Relaxed structures: Fm-3m SrF2(111) on P-3m1 La2O2Se(0001)

1 cell of SrF2(111) on 1 of La2O2Se(0001), with [1-10] along [11-20]; the film is strained by −0.2% and −0.2% in the plane and +0.3% along its normal. The learned potential PET-MAD placed the film on the substrate, for up to three pairs of terminations. DFT then relaxed up to 6 Å on each side of the interface, with the rest of the substrate held and the rest of the film rigid, and the same atoms of each slab alone.

The interface (12 F, 6 La, 6 O, 3 Se and 6 Sr atoms), relaxed in r2SCAN+rVV10:
33
Lattice="4.074 0 0 -2.037 3.5282 0 0 0 53.76" pbc="T T F"
O -0.002 2.351 7
La 2.034 1.176 7.544
Se -0.001 0.003 9.624
La 0 2.352 11.698
O 2.037 1.176 12.328
O 0 2.352 14.098
La 2.037 1.176 14.729
Se 0 0 16.79
La 0 2.352 18.851
O 2.037 1.176 19.481
O 0 2.352 21.251
La 2.037 1.176 21.882
Se 0.001 0.001 23.944
La 0 2.354 26.005
O 2.041 1.177 26.633
F 0.005 2.354 28.455
Sr 2.042 1.178 29.231
F 0.005 0.003 30.061
F 2.043 1.18 31.737
Sr 0.006 0.004 32.568
F 0.007 2.356 33.399
F 0.007 0.004 35.07
Sr 0.007 2.356 35.906
F 2.044 1.18 36.742
F 0.007 2.356 38.413
Sr 2.044 1.18 39.249
F 0.007 0.004 40.084
F 2.044 1.18 41.756
Sr 0.005 0.004 42.594
F 0.008 2.358 43.437
F 0.011 0.004 45.073
Sr 0.009 2.356 45.916
F 2.048 1.182 46.736

The strained slab of Fm-3m SrF2(111) alone (12 F and 6 Sr atoms), relaxed in r2SCAN+rVV10:
18
Lattice="4.074 0 0 -2.037 3.5282 0 0 0 32" pbc="T T F"
F 0.015 2.353 6.84
Sr 2.05 1.177 7.66
F 0.013 0.002 8.505
F 2.048 1.181 10.14
Sr 0.01 0.006 10.985
F 0.011 2.359 11.823
F 0.011 0.007 13.495
Sr 0.011 2.359 14.33
F 2.048 1.183 15.166
F 0.011 2.359 16.837
Sr 2.048 1.183 17.673
F 0.011 0.007 18.509
F 2.048 1.183 20.18
Sr 0.009 0.007 21.018
F 0.012 2.361 21.861
F 0.015 0.007 23.497
Sr 0.013 2.359 24.34
F 2.052 1.185 25.16
